Relaxed structures: amorphous Al58Si42 oxynitride with 35% N

A learned potential made each cell by melting and quenching, and DFT then relaxed it at 0 K.

A cell of the glass, with its volume free (Al23N21O37Si17), relaxed in r2SCAN+rVV10:
98
Lattice="10.3158 0 0 0 10.3158 0 0 0 10.3158" pbc="T T T"
N 8.862 1.156 0.012
Al 6.893 8.294 0.125
Al 7.116 1.348 0.397
O 2.029 4.44 0.426
Al 10.217 8.075 0.367
N 2.926 0.209 0.459
Si 4.364 9.63 0.687
O 6.452 2.923 0.882
Al 4.753 2.268 1.167
N 9.818 3.994 1.183
N 0.315 9.648 1.207
N 5.611 0.471 1.269
Si 9.693 0.745 1.386
Si 9.475 5.645 1.385
N 0.574 6.63 1.434
Si 1.705 0.201 1.682
Si 4.671 5.112 1.688
Si 1.87 5.618 1.737
O 6.803 8.178 1.942
N 0.77 1.663 1.979
N 3.407 6.164 2.123
O 4.27 8.752 2.125
Si 0.377 3.231 2.423
N 4.328 3.545 2.446
O 8.452 6.014 2.525
O 8.593 0.86 2.665
O 5.926 5.478 2.723
Al 5.779 9.594 2.78
N 1.51 4.434 3.051
O 2.349 10.052 3.099
Al 7.07 6.806 3.195
Al 3.431 7.573 3.343
O 9.733 3.337 3.799
Al 3.053 3.658 3.843
Al 5.656 3.978 3.755
O 9.789 8.655 3.92
Al 8.416 2.194 4.043
Al 8.71 9.94 4.037
O 4.732 0.19 4.148
O 6.909 2.933 4.073
O 6.98 9.566 4.109
O 2.763 2.044 4.242
Si 3.101 0.509 4.311
O 1.91 7.555 4.25
O 4.762 7.427 4.465
Al 0.356 4.691 4.588
Si 0.428 7.759 4.866
O 4.346 4.239 5.023
N 9.945 6.267 5.1
N 7.1 6.678 5.113
N 8.953 0.941 5.235
Al 5.926 10.098 5.456
O 2.672 10.198 5.683
O 1.393 3.983 5.8
Si 8.471 6.087 5.886
Si 5.585 7.233 5.92
O 8.556 4.452 6.242
O 0.352 8.556 6.402
N 6.572 1.093 6.58
N 5.633 8.783 6.628
Si 8.271 0.957 6.725
Al 4.429 4.563 6.787
Al 1.714 9.607 6.927
O 1.69 6.255 7.034
Si 1.448 4.701 7.249
N 5.085 6.184 7.199
O 8.999 2.199 7.649
O 8.547 6.82 7.57
O 5.3 3.308 7.686
Si 8.931 3.851 7.722
Si 5.565 1.695 7.77
O 2.903 8.665 7.843
O 8.932 10.139 7.758
O 2.901 4.106 7.95
Al 9.42 8.444 8.043
Al 4.553 9.266 7.991
O 4.201 0.784 8.076
O 1.267 0.433 8.15
N 0.13 4.373 8.284
Al 2.052 7.239 8.414
N 7.71 4.39 8.756
Al 10.023 1.092 8.857
Si 7.984 6.013 8.993
O 0.534 7.973 9.008
O 6.443 1.772 9.119
Al 4.889 6.638 9.078
Al 2.592 1.324 9.273
N 3.124 6.294 9.438
Al 6.229 3.633 9.539
O 6.669 6.771 9.532
O 1.016 2.173 9.599
Si 3.336 4.594 9.642
N 5.122 8.724 9.727
O 8.553 8.57 9.832
O 3.711 2.71 9.971
Al 0.5 3.761 9.992
O 9.037 6.193 10.203
N 4.981 4.902 10.278

A cell of the glass, with its volume free (Al24N20O40Si17), relaxed in r2SCAN+rVV10:
101
Lattice="10.4756 0 0 0 10.4756 0 0 0 10.4756" pbc="T T T"
O 4.175 4.163 0.159
Al 8.666 8.41 0.237
Si 1.092 8.571 0.191
O 7.11 1.932 0.33
N 7.107 9.555 0.328
Si 3.055 2.856 0.427
O 8.246 6.716 0.496
Si 8.527 2.689 0.77
N 0.013 5.017 0.754
N 4.732 6.773 0.919
O 1.312 10.14 0.917
N 4.039 9.132 1.08
Al 3.069 0.163 1.288
Si 8.947 5.504 1.276
Si 4.138 5.306 1.45
O 9.374 1.553 1.543
O 8.067 4.109 1.469
O 2.511 5.515 1.733
O 0.963 7.812 1.801
Al 10.221 0.101 1.974
O 2.869 2.892 2.038
N 9.067 9.093 2.024
Si 4.819 8.056 2.197
Al 7.337 9.67 2.305
Al 0.747 4.922 2.491
O 9.591 6.036 2.729
Al 2.263 7.005 2.704
N 4.844 4.587 2.787
O 6.221 8.485 2.772
O 2.82 0.295 3.032
Al 9.897 7.777 2.952
Si 3.909 3.256 3.238
O 7.128 0.561 3.374
O 4.974 2.054 3.395
O 0.569 3.475 3.353
N 3.776 7.559 3.415
O 0.219 0.067 3.673
O 7.181 6.098 3.73
Al 6.268 4.705 3.91
O 1.467 6.02 3.935
Si 6.435 1.804 4.068
N 7.377 3.216 4.238
Si 1.78 10.428 4.194
O 3.01 3.676 4.556
O 9.591 7.648 4.745
Al 1.217 2.933 4.836
N 1.848 8.861 4.942
Al 8.219 6.509 4.989
Si 3.469 8.191 4.962
Al 2.505 5.366 5.24
O 4.544 9.339 5.209
O 9.831 2.36 5.32
N 1.679 1.158 5.447
Si 8.603 3.408 5.363
O 9.151 4.965 5.588
O 5.88 1.639 5.668
O 5.567 4.534 5.691
Al 0.349 8.295 5.922
Al 10.36 0.795 5.983
N 3.551 6.823 6.079
O 1.308 4.3 6.166
O 6.98 6.887 6.249
Al 5.39 10.442 6.16
O 7.002 9.923 6.377
Al 5.251 6.072 6.589
Al 6.115 3.131 6.689
N 9.705 9.6 6.741
O 7.952 3.021 6.92
O 0.895 6.9 6.956
Al 2.46 0.745 7.081
Al 10.266 5.458 7.06
O 4.18 0.395 7.326
Si 8.118 9.655 7.461
O 0.014 1.447 7.678
O 2.771 2.278 7.911
Al 2.081 3.861 7.861
O 8.901 6.168 7.881
Si 7.391 6.692 7.895
Al 2.479 6.856 7.945
O 1.701 9.906 7.901
Al 8.986 2.166 8.239
N 3.25 5.189 8.156
O 5.331 2.953 8.282
N 6.054 5.743 8.271
O 0.459 4.484 8.403
Al 0.064 10.109 8.438
N 7.449 8.354 8.478
N 8.308 0.496 8.645
Al 4.333 1.459 8.76
Al 4.8 4.626 8.922
O 5.79 0.219 9.132
O 4.816 8.22 9.094
Si 6.158 9.029 9.409
N 2.298 7.71 9.749
N 9.3 3.038 9.775
N 10.169 8.879 9.789
Si 7.211 0.59 9.944
Si 0.201 3.987 9.969
O 1.692 3.291 10.138
Si 3.85 7.915 10.399
N 3.649 1.386 10.472

A cell of the glass, with its volume free (Al23N21O37Si17), relaxed in r2SCAN+rVV10:
98
Lattice="10.4147 0 0 0 10.4147 0 0 0 10.4147" pbc="T T T"
Al 6.735 4.835 0.243
N 8.296 8.917 0.188
O 3.823 8.962 0.313
Al 3.573 3.31 0.486
N 2.46 6.356 0.464
Si 9.763 8.023 0.458
O 0.729 8.809 0.51
Al 8.231 0.316 0.842
O 1.517 0.954 0.838
Al 2.257 8.105 0.829
Al 5.094 0.929 1.147
N 5.108 4.277 1.138
O 7.469 3.469 1.224
Al 9.308 3.563 1.188
O 7.299 6.141 1.203
Al 4.018 5.836 1.28
Al 7.486 7.774 1.525
N 2.351 3.379 1.835
O 5.133 7.064 1.894
Al 4.518 8.699 2.006
Si 1.483 1.964 2.068
O 9.637 4.993 2.074
O 10.28 2.464 2.346
Si 6.174 3.457 2.286
N 9.32 7.714 2.31
O 6.507 8.914 2.547
N 8.959 0.234 2.6
N 5.713 1.909 2.65
O 4.382 10.369 2.6
N 2.755 8.318 2.718
Si 9.811 6.142 3.117
Al 2.212 4.442 3.261
N 3.593 5.671 3.277
O 1.096 6.085 3.369
Al 5.389 6.068 3.408
Si 9.373 9.186 3.382
N 1.902 1.152 3.483
Si 9.342 1.652 3.544
O 6.373 4.57 3.539
Al 2.102 9.809 3.638
O 8.185 2.777 3.679
Si 2.523 6.929 3.704
Si 5.062 0.913 3.862
O 0.48 9.085 4.033
Si 6.708 8.843 4.209
Al 7.905 4.237 4.553
N 9.055 5.693 4.587
N 6.058 7.269 4.591
O 2.049 3.57 4.737
N 8.312 8.975 4.679
O 4.051 1.676 4.885
Si 2.406 2.012 4.873
N 5.793 10.121 4.912
O 10.015 1.485 4.977
O 2.461 7.165 5.315
O 2.486 9.673 5.399
Al 0.98 8.794 5.786
Si 6.468 6.758 6.127
O 6.808 1.686 6.165
O 7.384 4.155 6.215
Si 9.278 6.254 6.2
O 10.267 7.559 6.203
O 1.957 1.462 6.375
Al 8.801 8.861 6.471
Si 6.209 0.248 6.55
Al 0.056 1.329 6.733
Al 3.412 6.948 6.809
N 7.904 7.163 6.811
O 10.298 9.909 6.751
Al 3.131 10.4 6.931
N 5.193 6.311 7.062
Si 7.478 2.81 7.169
O 9.725 5.251 7.346
O 3.637 8.56 7.373
O 7.425 9.78 7.413
N 9.013 2.216 7.575
N 4.949 0.34 7.708
O 2.399 6.196 7.982
O 6.475 2.874 8.484
O 0.773 1.782 8.687
Si 5.781 6.515 8.657
O 2.597 10.248 8.655
Al 4.147 9.259 8.926
Al 9.242 5.424 8.992
O 5.841 8.155 9.048
Al 5.469 1.561 9.07
Si 9.696 2.393 9.125
O 7.115 5.618 9.079
Al 7.084 9.421 9.248
Si 2.848 5.635 9.396
O 2.886 4.04 9.475
O 4.584 5.994 9.622
Al 2.147 1.164 9.66
N 9.574 3.908 9.857
O 9.764 6.808 9.864
N 4.009 1.672 10.247
N 6.448 0.408 10.356
O 9.14 1.467 10.371

A cell of the glass, with its volume free (Al25N21O40Si17), relaxed in r2SCAN+rVV10:
103
Lattice="10.4968 0 0 0 10.4968 0 0 0 10.4968" pbc="T T T"
N 2.071 3.402 0.103
Al 9.729 4.428 0.183
O 0.641 5.645 0.201
O 6.018 9.771 0.269
Al 0.744 7.429 0.454
Al 0.77 2.015 0.648
O 7.995 4.601 0.686
Al 4.499 6.02 0.703
O 8.751 9.923 0.842
N 3.038 9.971 0.787
O 9.604 7.405 0.943
O 4.342 4.462 1.606
Al 2.931 3.387 1.709
N 4.644 7.54 1.689
O 1.828 7.795 1.846
Si 8.954 8.594 1.771
Si 3.34 8.543 1.917
O 9.949 3.883 1.965
N 1.177 1.281 2.239
Si 2.717 0.525 2.263
O 7.577 8.077 2.341
O 3.695 1.883 2.36
Al 7.964 4.35 2.409
Al 6.116 7.314 2.738
O 6.507 5.534 2.796
O 6.809 2.956 2.866
O 10.017 9.174 2.87
O 1.884 4.161 2.961
Al 5.426 4.158 2.959
O 8.201 0.592 3.111
N 3.236 9.654 3.278
Si 0.054 4.502 3.388
O 0.312 6.068 3.595
Al 1.503 7.311 3.613
Si 7.02 1.5 3.8
O 8.81 4.599 3.926
O 3.079 6.636 3.897
Al 0.883 1.78 4.027
Si 9.325 10.2 3.963
N 5.504 0.87 4.152
Al 2.858 4.992 4.252
O 5.9 8.341 4.272
N 4.345 3.892 4.378
Al 4.781 9.728 4.447
Al 4.077 2.019 4.473
O 2.478 1.229 4.65
O 0.319 3.391 4.633
N 10.456 0.501 4.905
O 8.502 9.149 4.853
O 1.256 8.368 4.98
O 7.791 1.874 5.155
O 7.563 6.671 5.222
Si 7.278 8.225 5.23
Al 2.108 9.976 5.206
Al 8.051 5.05 5.44
O 1.972 5.038 5.849
O 6.724 4.009 6.126
N 3.932 9.716 6.122
Al 4.909 3.943 6.161
O 4.203 2.281 6.344
Al 0.594 3.957 6.435
O 9.502 5.11 6.572
Al 0.163 0.779 6.744
Al 7.254 2.362 6.677
Al 1.007 8.119 6.738
O 6.944 8.88 6.658
O 1.275 9.887 6.903
N 0.959 2.332 7.136
Al 4.337 0.738 7.197
N 4.305 5.19 7.274
Si 2.694 5.671 7.273
N 2.581 7.396 7.371
O 8.709 2.342 7.576
Si 3.802 8.625 7.552
O 6.058 1.333 7.668
N 9.933 7.666 7.653
Si 9.06 6.186 7.822
N 7.333 6.42 8.021
Si 6.888 8.13 8.092
O 9.762 0.193 8.332
N 1.626 4.747 8.301
Al 5.388 6.154 8.302
N 5.196 7.967 8.287
N 3.491 10.041 8.669
Al 1.341 2.77 8.822
Si 9.741 8.988 8.795
O 6.632 3.547 8.913
Si 9.063 1.682 8.993
O 9.137 5.211 9.141
N 8.016 8.913 9.145
Si 6.259 2.021 9.227
Al 7.323 5.043 9.608
N 0.761 8.879 9.739
Si 2.046 10.023 9.723
O 1.53 1.06 9.761
N 7.639 1.21 9.814
N 10.084 2.692 9.908
Si 1.95 4.985 9.946
O 4.884 1.651 9.962
O 5.745 5.757 10.011
O 3.06 6.111 10.226
Al 4.544 10.442 10.23
Si 7.518 10.075 10.318

A cell of the glass, with its volume free (Al25N21O40Si17), relaxed in r2SCAN+rVV10:
103
Lattice="10.6424 0 0 0 10.6424 0 0 0 10.6424" pbc="T T T"
Al 2.221 9.621 0.081
O 3.527 8.421 0.292
N 3.239 0.558 0.419
N 6.789 4.047 0.733
Al 5.008 9.163 1.054
Al 10.194 1.608 1.181
N 9.03 3.162 1.237
O 4.3 5.621 1.203
Al 2.245 5.022 1.313
O 9.495 0.056 1.445
N 6.833 1.234 1.382
Al 9.345 7.223 1.446
O 0.481 4.982 1.538
O 0.287 7.889 1.602
N 6.072 7.737 1.659
Si 7.305 2.797 1.758
O 2.027 9.698 2.001
Si 3.233 0.252 2.065
Si 10.326 3.834 2.327
Si 5.09 6.511 2.335
O 8.507 8.544 2.423
N 0.501 2.369 2.515
O 8.383 6.162 2.473
N 4.711 10.219 2.603
Si 0.921 8.699 2.832
Si 9.174 9.961 2.847
Al 6.371 0.45 2.942
O 2.815 4.48 2.871
O 3.99 7.324 3.138
Al 7.265 7.487 3.135
O 6.097 5.759 3.331
O 2.877 1.115 3.417
O 7.188 3.181 3.375
Al 7.675 4.91 3.527
O 9.685 4.445 3.732
N 10.569 9.72 3.733
O 7.917 10.551 3.7
O 1.455 7.631 3.871
Al 1.358 1.922 4.027
Si 3.281 4.019 4.342
Al 4.252 0.313 4.398
Al 2.921 7.092 4.395
O 4.766 3.51 4.56
N 5.902 0.928 4.678
O 7.042 7.758 4.878
O 2.156 3.099 5.002
Al 6.231 2.696 5.084
O 0.25 1.206 5.248
O 3.162 5.501 5.18
N 7.902 5.223 5.334
Si 9.591 5.028 5.351
Al 7.448 0.18 5.552
Al 10.628 10.034 5.558
O 3.299 10.251 5.578
O 8.319 1.776 5.663
O 10.378 6.36 5.806
Si 7.035 6.553 6.007
O 3.419 7.701 6.031
O 10.131 3.708 6.113
O 8.916 9.841 6.123
Si 9.817 2.121 6.176
N 5.473 5.994 6.605
Si 3.85 6.152 6.573
N 1.16 9.017 6.58
Si 2.825 9.202 6.683
O 6.266 2.656 6.835
Al 0.232 7.527 7.046
O 6.592 9.988 7.136
N 7.644 6.966 7.622
Al 8.131 9.127 7.587
N 10.258 1.57 7.687
O 2.857 5.797 7.774
O 3.725 9.397 8.034
O 9.665 8.327 8.134
Al 6.21 5.845 8.269
Si 6.342 2.588 8.405
O 0.344 6.366 8.429
Al 5.317 10.084 8.443
Al 1.032 2.214 8.711
O 1.12 3.912 8.747
O 2.664 1.659 8.783
O 5.901 4.121 8.852
Si 1.628 5.398 8.871
Al 9.103 6.612 8.874
Si 9.235 1.313 8.984
N 5.398 1.291 9.15
N 7.902 2.416 9.309
N 8.488 10.45 9.252
O 8.76 5.003 9.515
N 5.527 6.461 9.801
Al 9.719 9.138 9.81
Si 3.817 1.748 9.918
O 0.74 9.509 9.96
O 10.504 1.68 10.091
N 6.018 9.461 10.14
Al 6.927 0.478 10.306
N 2.331 5.815 10.318
Si 8.191 3.815 10.392
Al 3.823 6.796 10.364
N 8.678 7.632 10.424
Al 6.77 7.733 10.514
O 4.006 3.218 10.607
Al 5.241 4.531 10.561
